Relaxed structures from a DFT study of interstitial C near the interface of SiO2 on the polar faces of 4H-SiC

They can include metastable forms and reference structures, such as a clean host or a free molecule. Learned potentials proposed many of the starting structures, and made any amorphous part.

A periodic cell (C92H8O63Si120, charge -2), relaxed in r2SCAN:
283
Lattice="11.0972 0 0 -0.4268 11.089 0 -0.8096 0.6209 25.9901" pbc="T T T"
C 4.047 4.61 0.521
C 3.175 7.618 0.622
C 8.329 9.034 0.59
C 8.001 1.05 0.707
C 4.949 1.634 0.662
C 0.975 5.313 0.724
C 6.158 6.851 0.65
C 10.899 0.162 0.793
C 1.907 2.392 0.779
C 10.021 3.094 0.826
C 7.048 3.899 0.77
C 9.196 6.09 0.829
C 0.208 8.304 0.794
C 5.325 9.809 0.765
C 2.345 10.56 0.772
Si 2.767 5.851 1.171
Si 7.07 10.312 1.21
Si 6.622 2.182 1.329
Si 3.642 2.898 1.255
Si 5.738 5.147 1.266
Si 7.848 7.335 1.276
Si 4.898 8.059 1.302
Si 1.921 8.815 1.339
Si 10.011 9.521 1.34
Si 1.5 0.675 1.407
Si 0.623 3.596 1.396
Si 8.741 4.346 1.398
Si -0.216 6.602 1.435
Si 4.063 11.036 1.364
Si 9.656 1.392 1.503
C 2.763 5.844 3.129
C 6.616 2.152 3.221
C 3.637 2.897 3.179
C 5.742 5.11 3.186
C 7.885 7.335 3.195
C 4.892 8.076 3.201
C 1.922 8.805 3.232
C 10.016 9.531 3.236
C 7.061 10.31 3.153
C 4.056 11.037 3.241
C 1.495 0.672 3.279
C 9.617 1.4 3.335
C 0.637 3.616 3.273
C 8.746 4.371 3.268
C -0.205 6.581 3.289
Si 6.197 0.424 3.84
Si 5.331 3.39 3.834
Si 2.357 4.13 3.828
Si 7.445 5.611 3.837
Si 4.466 6.343 3.801
Si 6.602 8.574 3.809
Si 3.209 1.178 3.864
Si 0.227 1.9 3.921
Si 8.311 2.642 3.887
Si 10.459 4.853 3.889
Si 1.511 7.073 3.851
Si 9.587 7.811 3.862
Si 3.629 9.305 3.856
Si 0.634 10.025 3.874
Si 8.741 10.755 3.878
C 6.184 0.414 5.742
C 5.325 3.376 5.742
C 2.354 4.122 5.741
C 7.45 5.6 5.737
C 4.462 6.34 5.722
C 1.502 7.072 5.749
C 6.6 8.564 5.723
C 3.198 1.167 5.768
C 0.211 1.896 5.798
C 8.306 2.633 5.769
C 10.451 4.849 5.771
C 9.591 7.807 5.757
C 3.615 9.299 5.756
C 0.629 10.026 5.772
C 8.733 10.753 5.768
Si 1.492 0.665 6.402
Si 9.586 1.394 6.382
Si 6.597 2.135 6.374
Si 3.625 2.89 6.386
Si 0.649 3.63 6.383
Si 8.733 4.364 6.366
Si 5.74 5.11 6.353
Si 2.771 5.843 6.379
Si -0.209 6.579 6.367
Si 7.871 7.329 6.353
Si 4.895 8.065 6.362
Si 1.917 8.796 6.385
Si 10.017 9.53 6.389
Si 7.023 10.274 6.386
Si 4.051 11.018 6.385
C 8.735 4.36 8.25
C 5.734 5.112 8.244
C -0.209 6.585 8.249
C 7.868 7.334 8.238
C 1.486 0.67 8.295
C 9.581 1.393 8.26
C 6.587 2.126 8.263
C 3.62 2.888 8.29
C 0.649 3.629 8.264
C 2.766 5.843 8.283
C 4.893 8.064 8.265
C 1.914 8.798 8.283
C 10.016 9.537 8.28
C 7.021 10.279 8.285
C 4.044 11.021 8.288
Si 6.998 3.859 8.84
Si 9.166 6.115 8.832
Si 7.879 0.917 8.916
Si 4.888 1.651 8.942
Si 1.916 2.401 8.926
Si 10.041 3.11 8.854
Si 4.04 4.612 8.919
Si 1.057 5.349 8.91
Si 6.169 6.832 8.889
Si 3.195 7.566 8.916
Si 0.203 8.305 8.902
Si 8.302 9.048 8.903
Si 5.316 9.784 8.919
Si 2.338 10.524 8.917
Si -0.66 11.267 8.908
C 10.049 3.1 10.72
C 6.988 3.852 10.697
C 9.162 6.119 10.685
C 7.88 0.925 10.833
C 1.911 2.412 10.834
C 4.04 4.612 10.83
C 1.052 5.346 10.825
C 6.169 6.831 10.792
C 3.194 7.571 10.828
C 0.196 8.3 10.796
C 8.297 9.049 10.801
C 5.312 9.785 10.831
C 2.329 10.526 10.81
C -0.666 11.274 10.802
C 4.883 1.65 10.873
Si 8.732 4.357 11.122
Si 1.472 0.678 11.414
Si 5.772 5.092 11.401
Si -0.261 6.565 11.406
Si 7.886 7.302 11.398
Si 1.897 8.801 11.423
Si 10.013 9.543 11.402
Si 7.023 10.281 11.446
Si 9.592 1.428 11.459
Si 6.604 2.168 11.46
Si 3.604 2.901 11.504
Si 0.601 3.621 11.462
Si 2.765 5.845 11.459
Si 4.903 8.059 11.469
Si 4.022 10.999 11.483
C 8.732 4.336 12.85
C 1.473 0.671 13.275
C 5.81 5.076 13.286
C -0.291 6.533 13.309
C 7.896 7.269 13.298
C 1.873 8.791 13.304
C 10.011 9.558 13.277
C 7.016 10.276 13.341
C 9.579 1.449 13.44
C 6.614 2.173 13.399
C 0.559 3.622 13.416
C 2.775 5.854 13.37
C 4.913 8.05 13.418
C 4.015 10.975 13.411
C 3.575 2.917 13.474
Si 7.629 5.438 13.826
Si 8.351 2.871 13.91
Si 10.194 4.792 13.874
Si 4.545 6.293 13.931
Si 1.412 7.068 13.906
Si 9.591 7.814 13.854
Si 0.612 10.04 13.892
Si 8.724 10.775 13.943
Si 6.164 0.423 13.974
Si 3.157 1.143 13.968
Si 0.219 1.871 13.991
Si 5.34 3.408 13.969
Si 6.656 8.522 13.972
Si 3.551 9.21 14.041
Si 2.237 4.19 14.05
C 8.716 4.402 15.175
H 1.253 7.142 15.353
O 9.53 7.944 15.491
O 0.662 10.206 15.542
O 6.04 0.416 15.594
O 2.945 1.022 15.604
O 5.49 3.616 15.609
O 4.756 6.154 15.569
O 6.974 8.56 15.611
O 8.726 10.511 15.58
O 0.413 1.655 15.661
O 1.978 4.467 15.673
O 3.317 8.928 15.665
Si 8.473 8.998 16.143
Si 1.515 0.543 16.223
H 8.698 4.443 16.261
Si 5.156 4.903 16.532
H 10.347 1.722 17.088
Si 2.368 5.114 17.114
O 2.413 6.732 17.118
Si 3.05 8.23 17.12
Si 6.175 0.735 17.155
O 7.4 1.767 17.342
O 3.85 4.552 17.424
O 4.831 1.453 17.729
O 6.236 5.276 17.67
O 8.723 8.934 17.715
O 4.503 8.164 17.816
O 1.194 11.499 17.826
O 6.022 10.398 17.89
O 9.969 1.506 17.952
O 2.05 9.095 18.059
O 1.463 4.562 18.338
Si 8.566 2.135 18.399
O 8.682 3.757 18.515
O 8.9 6.452 18.708
Si 5.535 9.056 18.668
Si 1.431 10.313 18.933
Si 8.354 7.964 18.953
Si 4.5 2.202 19.134
O 6.743 8.061 19.062
O 2.935 2.575 19.277
Si 5.83 5.028 19.264
O 5.427 3.472 19.41
Si 8.648 5.049 19.496
O 0.013 10.001 19.626
Si 1.826 3.677 19.668
H 4.781 5.926 19.733
O 8.13 1.449 19.798
O 4.806 9.542 20.011
O 7.175 5.2 20.142
O 0.465 2.969 20.199
O 2.452 10.659 20.161
O 4.928 1.142 20.263
O 9.034 8.547 20.278
O 9.736 4.819 20.657
Si 3.999 10.76 20.679
Si 10.062 9.663 20.818
O 2.386 4.61 20.893
Si 8.62 1.122 21.303
Si -0.574 3.563 21.318
O 9.214 10.954 21.288
O 1.053 6.683 21.746
O 9.481 2.423 21.779
O -0.216 9.018 22.052
O 7.282 0.865 22.194
Si 1.607 5.22 22.194
O 4.403 10.705 22.237
O 0.358 4.196 22.493
Si 0.193 7.628 22.752
Si 5.579 11.447 23.09
O 9.98 6.77 23.169
O 2.445 5.45 23.547
C 6.833 7.665 23.642
O 7.812 8.62 23.632
O 5.289 1.514 23.938
O 8.771 4.533 24.125
O 1.104 7.91 24.055
O 4.037 3.643 24.195
O 3.874 8.066 24.211
O 6.09 10.434 24.23
O 2.385 10.073 24.337
O 8.634 10.91 24.287
O 2.668 1.527 24.363
O 10.012 2.303 24.426
O 4.995 5.885 24.354
O 0.031 11.283 24.355
Si 9.572 5.925 24.47
Si 3.616 5.117 24.632
Si 5.366 7.455 24.676
Si 7.512 9.821 24.702
Si 4.094 2.176 24.779
Si 2.439 8.511 24.76
Si 10.167 0.773 24.935
Si 1.532 11.287 24.924
Si 8.847 3.223 25.087
O 7.555 2.152 25.303
O -0.11 5.659 25.286
O 8.605 6.841 25.387
H 1.021 3.023 25.674
H 6.279 4.531 25.665
H -0.612 8.864 25.689
H 4.469 10.427 25.663

A periodic cell (C92H8O63Si120, charge -1, net moment 1 μB), relaxed in r2SCAN:
283
Lattice="11.0972 0 0 -0.4268 11.089 0 -0.8096 0.6209 25.9901" pbc="T T T"
C 4.045 4.609 0.527
C 3.176 7.61 0.627
C 8.328 9.028 0.589
C 8 1.045 0.707
C 4.947 1.632 0.665
C 0.969 5.311 0.725
C 6.157 6.85 0.653
C 10.897 0.161 0.797
C 1.905 2.388 0.782
C 10.019 3.09 0.828
C 7.047 3.893 0.773
C 9.191 6.086 0.827
C 0.206 8.3 0.793
C 5.324 9.807 0.763
C 2.344 10.555 0.776
Si 2.759 5.845 1.169
Si 7.07 10.308 1.198
Si 6.622 2.176 1.328
Si 3.641 2.896 1.254
Si 5.741 5.144 1.26
Si 7.846 7.335 1.279
Si 4.902 8.059 1.294
Si 1.919 8.81 1.34
Si 10.008 9.519 1.335
Si 1.497 0.671 1.405
Si 0.62 3.593 1.393
Si 8.74 4.342 1.399
Si -0.219 6.599 1.432
Si 4.064 11.032 1.362
Si 9.654 1.389 1.501
C 2.759 5.841 3.131
C 6.617 2.15 3.225
C 3.637 2.894 3.181
C 5.741 5.108 3.187
C 7.885 7.333 3.199
C 4.892 8.072 3.2
C 1.92 8.803 3.234
C 10.015 9.528 3.235
C 7.059 10.309 3.152
C 4.056 11.033 3.244
C 1.495 0.671 3.28
C 9.617 1.397 3.337
C 0.636 3.615 3.274
C 8.744 4.369 3.272
C -0.207 6.579 3.289
Si 6.197 0.425 3.838
Si 5.331 3.389 3.834
Si 2.357 4.126 3.826
Si 7.443 5.609 3.835
Si 4.465 6.341 3.805
Si 1.51 7.072 3.849
Si 6.604 8.573 3.807
Si 3.209 1.176 3.865
Si 0.227 1.899 3.922
Si 8.312 2.641 3.886
Si 10.456 4.852 3.889
Si 9.586 7.812 3.863
Si 3.626 9.301 3.854
Si 0.633 10.025 3.871
Si 8.74 10.752 3.877
C 6.186 0.415 5.744
C 5.327 3.378 5.744
C 2.355 4.124 5.742
C 7.45 5.603 5.739
C 4.464 6.343 5.723
C 6.6 8.568 5.723
C 3.199 1.17 5.768
C 0.213 1.898 5.799
C 8.307 2.635 5.771
C 10.453 4.852 5.772
C 1.503 7.073 5.75
C 9.592 7.81 5.759
C 3.618 9.302 5.757
C 0.63 10.028 5.773
C 8.735 10.755 5.769
Si 1.493 0.667 6.401
Si 9.588 1.395 6.38
Si 6.597 2.136 6.372
Si 3.627 2.892 6.386
Si 0.65 3.63 6.381
Si 8.734 4.366 6.366
Si 5.74 5.112 6.352
Si 2.774 5.845 6.379
Si -0.209 6.582 6.365
Si 7.872 7.332 6.352
Si 4.896 8.066 6.36
Si 1.918 8.798 6.384
Si 10.018 9.532 6.389
Si 7.027 10.276 6.384
Si 4.052 11.023 6.384
C 5.733 5.112 8.244
C -0.208 6.584 8.248
C 7.868 7.334 8.236
C 1.486 0.67 8.295
C 9.583 1.391 8.258
C 6.588 2.126 8.261
C 3.621 2.886 8.29
C 0.65 3.629 8.263
C 8.736 4.36 8.25
C 2.766 5.843 8.283
C 4.894 8.064 8.264
C 1.914 8.798 8.281
C 10.017 9.536 8.281
C 7.021 10.28 8.284
C 4.044 11.02 8.288
Si 6.997 3.858 8.838
Si 9.167 6.116 8.827
Si 7.879 0.917 8.915
Si 4.889 1.651 8.94
Si 1.916 2.402 8.925
Si 10.043 3.108 8.851
Si 4.04 4.61 8.919
Si 1.058 5.349 8.911
Si 6.17 6.832 8.887
Si 3.195 7.567 8.916
Si 0.203 8.303 8.901
Si 8.302 9.047 8.902
Si 5.316 9.783 8.921
Si 2.339 10.523 8.916
Si -0.659 11.266 8.908
C 10.05 3.094 10.716
C 6.985 3.848 10.694
C 9.163 6.119 10.68
C 7.879 0.921 10.831
C 1.909 2.409 10.835
C 4.039 4.609 10.831
C 1.052 5.343 10.825
C 6.167 6.829 10.79
C 3.194 7.567 10.827
C 0.195 8.296 10.796
C 8.297 9.045 10.802
C 5.311 9.783 10.831
C 2.329 10.524 10.808
C -0.667 11.273 10.804
C 4.881 1.649 10.875
Si 8.732 4.354 11.11
Si 1.473 0.674 11.415
Si 5.771 5.092 11.398
Si -0.258 6.561 11.404
Si 7.882 7.299 11.395
Si 1.898 8.799 11.425
Si 10.013 9.542 11.403
Si 7.021 10.278 11.448
Si 9.587 1.424 11.458
Si 6.606 2.163 11.458
Si 3.601 2.901 11.507
Si 0.603 3.621 11.46
Si 2.764 5.843 11.461
Si 4.902 8.059 11.47
Si 4.022 10.996 11.486
C 8.735 4.337 12.836
C 1.473 0.675 13.273
C 5.812 5.079 13.282
C -0.289 6.532 13.309
C 7.897 7.269 13.294
C 1.875 8.795 13.301
C 10.012 9.556 13.276
C 7.017 10.277 13.339
C 9.579 1.448 13.441
C 6.616 2.174 13.396
C 0.559 3.623 13.415
C 2.778 5.856 13.37
C 4.914 8.051 13.416
C 4.015 10.977 13.411
C 3.578 2.919 13.474
Si 7.633 5.436 13.812
Si 8.352 2.877 13.895
Si 10.191 4.791 13.863
Si 4.548 6.295 13.936
Si 1.416 7.072 13.907
Si 9.591 7.813 13.862
Si 0.613 10.043 13.894
Si 8.725 10.773 13.946
Si 6.164 0.423 13.978
Si 3.158 1.144 13.973
Si 0.22 1.871 14.001
Si 5.343 3.41 13.976
Si 6.657 8.523 13.974
Si 3.551 9.211 14.046
Si 2.237 4.193 14.054
C 8.716 4.405 15.162
H 1.255 7.149 15.353
O 9.53 7.943 15.494
O 0.661 10.21 15.54
O 6.045 0.42 15.594
O 2.945 1.022 15.605
O 5.502 3.622 15.608
O 4.771 6.157 15.567
O 6.977 8.558 15.608
O 8.726 10.51 15.58
O 0.418 1.659 15.662
O 1.961 4.479 15.669
O 3.317 8.928 15.664
Si 1.517 0.543 16.232
H 8.697 4.445 16.249
Si 8.473 8.999 16.151
Si 5.159 4.906 16.538
H 10.36 1.737 17.108
Si 2.365 5.118 17.116
O 2.418 6.735 17.111
Si 3.053 8.234 17.127
Si 6.183 0.736 17.161
O 7.412 1.767 17.334
O 3.845 4.547 17.409
O 4.84 1.456 17.732
O 6.236 5.281 17.674
O 8.726 8.936 17.718
O 4.507 8.169 17.814
O 1.195 11.499 17.831
O 6.031 10.396 17.886
O 9.974 1.504 17.964
O 2.052 9.098 18.059
O 1.463 4.565 18.34
Si 8.57 2.138 18.403
O 8.687 3.761 18.507
O 8.905 6.454 18.705
Si 5.54 9.058 18.671
Si 1.433 10.313 18.943
Si 8.357 7.963 18.959
Si 4.504 2.204 19.138
O 6.746 8.059 19.06
O 2.939 2.58 19.273
Si 5.836 5.032 19.272
O 5.43 3.477 19.409
Si 8.656 5.05 19.495
O 0.016 9.999 19.632
Si 1.829 3.678 19.67
H 4.786 5.93 19.737
O 8.125 1.457 19.8
O 4.81 9.548 20.01
O 7.184 5.2 20.144
O 0.471 2.968 20.203
O 2.456 10.66 20.167
O 4.929 1.146 20.269
O 9.037 8.546 20.282
O 9.744 4.819 20.654
Si 4.003 10.762 20.684
Si 10.061 9.665 20.823
O 2.388 4.616 20.894
Si 8.621 1.127 21.303
Si -0.569 3.563 21.318
O 9.215 10.959 21.286
O 9.484 2.426 21.782
O 1.048 6.688 21.751
O -0.221 9.022 22.063
O 7.287 0.871 22.2
Si 1.607 5.225 22.194
O 4.409 10.707 22.243
O 0.36 4.199 22.497
Si 0.184 7.629 22.754
Si 5.585 11.45 23.093
O 9.971 6.768 23.171
O 2.445 5.46 23.549
C 6.745 7.742 23.568
O 7.816 8.625 23.606
O 5.292 1.523 23.936
O 8.762 4.531 24.127
O 1.091 7.905 24.066
O 4.02 3.641 24.202
O 3.864 8.048 24.214
O 6.094 10.455 24.248
O 2.383 10.063 24.348
O 8.637 10.899 24.3
O 2.67 1.519 24.368
O 10.011 2.3 24.43
O 5.005 5.872 24.373
O 0.031 11.28 24.36
Si 9.561 5.925 24.47
Si 3.613 5.12 24.63
Si 5.364 7.451 24.659
Si 7.511 9.799 24.685
Si 4.094 2.173 24.776
Si 2.434 8.499 24.757
Si 10.164 0.768 24.934
Si 1.532 11.282 24.924
Si 8.845 3.218 25.084
O 7.553 2.149 25.308
O -0.124 5.663 25.292
O 8.572 6.827 25.381
H 1.02 3.017 25.677
H 6.278 4.524 25.667
H -0.613 8.861 25.688
H 4.468 10.425 25.661

A periodic cell (C92H8O63Si120), relaxed in r2SCAN:
283
Lattice="11.0972 0 0 -0.4268 11.089 0 -0.8096 0.6209 25.9901" pbc="T T T"
C 4.062 4.641 0.526
C 9.284 6.018 0.592
C 3.195 7.64 0.638
C 4.943 1.652 0.651
C 6.18 6.866 0.693
C 8.301 9.039 0.679
C 10.857 0.136 0.758
C 7.97 1.048 0.753
C 1.897 2.394 0.769
C 10.036 3.045 0.84
C 7.054 3.905 0.778
C 0.999 5.312 0.786
C 0.2 8.302 0.808
C 5.317 9.826 0.782
C 2.322 10.576 0.755
Si 3.634 2.907 1.248
Si 2.769 5.867 1.187
Si 7.93 7.284 1.235
Si 5.75 5.136 1.292
Si 4.902 8.094 1.337
Si 1.912 8.833 1.346
Si 7.048 10.325 1.27
Si 1.466 0.675 1.381
Si 6.608 2.188 1.354
Si 0.626 3.584 1.415
Si 8.775 4.343 1.364
Si -0.215 6.59 1.425
Si 10 9.519 1.367
Si 4.044 11.055 1.357
Si 9.643 1.367 1.516
C 2.761 5.851 3.135
C 6.603 2.158 3.238
C 3.628 2.904 3.172
C 8.749 4.369 3.244
C 5.737 5.117 3.192
C 7.908 7.308 3.163
C 4.893 8.076 3.215
C 1.916 8.814 3.232
C 7.047 10.314 3.186
C 4.043 11.043 3.237
C 1.476 0.676 3.262
C 9.61 1.391 3.345
C 0.632 3.613 3.285
C -0.225 6.582 3.278
C 10.01 9.533 3.251
Si 5.319 3.393 3.844
Si 2.351 4.133 3.832
Si 7.453 5.603 3.834
Si 4.459 6.346 3.824
Si 1.5 7.079 3.845
Si 6.616 8.563 3.804
Si 6.181 0.432 3.857
Si 3.193 1.183 3.859
Si 0.218 1.9 3.931
Si 8.308 2.644 3.883
Si 10.452 4.853 3.89
Si 9.587 7.811 3.873
Si 3.619 9.312 3.863
Si 0.627 10.033 3.879
Si 8.735 10.755 3.9
C 5.318 3.385 5.744
C 2.349 4.13 5.741
C 7.448 5.603 5.733
C 4.458 6.347 5.727
C 1.494 7.078 5.743
C 6.602 8.563 5.716
C 6.176 0.419 5.75
C 3.189 1.176 5.761
C 0.206 1.9 5.802
C 8.302 2.64 5.766
C 10.447 4.855 5.769
C 9.586 7.813 5.76
C 3.614 9.307 5.757
C 0.625 10.034 5.774
C 8.729 10.758 5.78
Si 1.486 0.672 6.407
Si 9.581 1.4 6.387
Si 6.591 2.142 6.375
Si 3.618 2.897 6.389
Si 0.643 3.634 6.384
Si 8.73 4.368 6.37
Si 5.736 5.116 6.357
Si 2.766 5.85 6.382
Si -0.215 6.585 6.369
Si 7.87 7.331 6.358
Si 4.894 8.07 6.364
Si 1.911 8.802 6.388
Si 10.013 9.535 6.398
Si 7.02 10.277 6.389
Si 4.042 11.029 6.39
C 8.73 4.363 8.249
C 5.728 5.116 8.243
C -0.214 6.588 8.247
C 7.862 7.336 8.236
C 1.479 0.674 8.296
C 9.575 1.396 8.26
C 6.581 2.13 8.26
C 3.613 2.889 8.288
C 0.643 3.633 8.262
C 2.758 5.848 8.281
C 4.889 8.069 8.262
C 1.907 8.801 8.279
C 10.011 9.539 8.283
C 7.013 10.281 8.284
C 4.034 11.024 8.288
Si 6.991 3.862 8.839
Si 9.161 6.119 8.83
Si 7.872 0.92 8.916
Si 4.882 1.655 8.941
Si 1.907 2.405 8.928
Si 10.037 3.111 8.854
Si 4.033 4.613 8.919
Si 1.05 5.352 8.913
Si 6.164 6.836 8.889
Si 3.189 7.571 8.917
Si 0.197 8.305 8.905
Si 8.295 9.049 8.905
Si 5.308 9.788 8.923
Si 2.33 10.527 8.919
Si -0.666 11.27 8.912
C 10.044 3.099 10.716
C 6.978 3.851 10.691
C 9.155 6.123 10.68
C 7.872 0.924 10.829
C 1.899 2.412 10.835
C 4.031 4.612 10.827
C 1.043 5.346 10.823
C 6.16 6.833 10.788
C 3.187 7.571 10.825
C 0.188 8.299 10.797
C 8.289 9.048 10.802
C 5.303 9.787 10.829
C 2.32 10.527 10.809
C -0.675 11.277 10.804
C 4.873 1.653 10.871
Si 8.725 4.358 11.11
Si 1.464 0.677 11.419
Si 5.764 5.095 11.394
Si -0.265 6.564 11.406
Si 7.874 7.302 11.397
Si 1.89 8.802 11.428
Si 10.006 9.546 11.405
Si 7.012 10.282 11.449
Si 9.58 1.429 11.459
Si 6.599 2.165 11.455
Si 3.591 2.902 11.504
Si 0.596 3.624 11.464
Si 2.755 5.846 11.458
Si 4.895 8.064 11.469
Si 4.013 11 11.485
C 8.727 4.341 12.834
C 1.463 0.677 13.278
C 5.802 5.081 13.275
C -0.297 6.535 13.309
C 7.889 7.273 13.296
C 1.867 8.797 13.304
C 10.004 9.56 13.275
C 7.008 10.282 13.34
C 9.572 1.455 13.439
C 6.608 2.175 13.389
C 0.552 3.626 13.421
C 2.767 5.858 13.363
C 4.908 8.057 13.414
C 4.005 10.98 13.408
C 3.566 2.919 13.466
Si 7.623 5.439 13.809
Si 8.342 2.881 13.892
Si 10.182 4.795 13.864
Si 4.535 6.3 13.92
Si 1.409 7.073 13.907
Si 9.584 7.817 13.86
Si 0.605 10.045 13.898
Si 8.717 10.78 13.94
Si 6.151 0.428 13.975
Si 3.148 1.146 13.976
Si 0.212 1.873 14.007
Si 5.33 3.408 13.957
Si 6.651 8.528 13.978
Si 3.545 9.216 14.046
Si 2.233 4.196 14.054
C 8.704 4.409 15.159
H 1.253 7.144 15.355
O 9.528 7.952 15.492
O 0.657 10.208 15.547
O 6.011 0.435 15.59
O 2.938 1.025 15.611
O 5.469 3.606 15.59
O 4.747 6.159 15.551
O 6.979 8.569 15.613
O 8.723 10.527 15.573
O 0.411 1.655 15.671
O 1.978 4.479 15.675
O 3.318 8.94 15.667
Si 8.479 9.017 16.145
Si 1.512 0.539 16.241
H 8.682 4.449 16.244
Si 5.148 4.903 16.5
H 10.358 1.659 17.095
Si 2.377 5.128 17.117
O 2.43 6.744 17.112
Si 3.06 8.243 17.127
Si 6.166 0.753 17.153
O 7.383 1.807 17.304
O 3.861 4.562 17.422
O 6.269 5.28 17.59
O 8.76 8.969 17.712
O 4.819 1.44 17.766
O 4.516 8.186 17.817
O 1.184 11.492 17.848
O 9.942 1.413 17.934
O 6.056 10.412 17.867
O 2.051 9.093 18.07
O 1.475 4.588 18.349
Si 8.571 2.125 18.355
O 8.797 3.742 18.445
O 8.998 6.471 18.644
Si 5.578 9.067 18.645
Si 8.401 7.963 18.923
O 6.784 8.053 19.021
Si 1.449 10.307 18.958
Si 4.531 2.228 19.165
Si 5.893 5.022 19.179
O 2.996 2.688 19.384
O 5.517 3.467 19.364
Si 8.754 5.05 19.403
Si 1.83 3.753 19.71
H 4.857 5.911 19.696
O 0.068 9.977 19.725
O 8.085 1.467 19.753
O 7.266 5.208 19.997
O 4.882 9.565 20.006
O 0.499 2.966 20.209
O 2.505 10.661 20.153
O 4.951 1.173 20.306
O 9.052 8.521 20.279
O 9.782 4.822 20.627
Si 4.047 10.768 20.671
O 2.238 4.778 20.936
Si 10.046 9.657 20.852
Si 8.592 1.138 21.246
Si -0.569 3.542 21.302
O 9.165 10.953 21.253
O 9.453 2.429 21.721
O 0.637 6.615 22.017
O 7.287 0.901 22.188
O -0.373 9.04 22.19
O 4.45 10.679 22.237
Si 1.449 5.239 22.295
C 6.706 4.968 22.513
O 7.011 6.053 22.485
O 0.31 4.093 22.563
Si -0.043 7.694 23.012
Si 5.573 11.516 23.067
O 2.411 5.508 23.577
O 9.658 7.152 23.718
O 5.22 1.577 23.86
O 1.096 7.968 24.137
O 4.085 3.728 24.222
O 9.754 2.154 24.332
O 4.98 6.037 24.323
O 6.737 8.21 24.338
O 3.946 8.268 24.272
O 2.355 10.15 24.327
O 8.677 10.483 24.311
O 6.115 10.601 24.275
O -0.021 11.326 24.326
O 2.617 1.617 24.374
O 8.67 4.662 24.35
Si 3.61 5.187 24.631
Si 4.072 2.233 24.759
Si 5.303 7.545 24.827
Si 2.437 8.603 24.784
Si 7.325 9.703 24.822
Si 10.039 0.635 24.878
Si 9.334 6.083 24.919
Si 1.481 11.359 24.903
Si 8.775 3.202 25.11
O 7.456 2.16 25.351
O -0.198 5.74 25.375
H 0.996 3.038 25.664
H 6.255 4.509 25.673
H -0.632 8.889 25.703
H 4.472 10.455 25.68
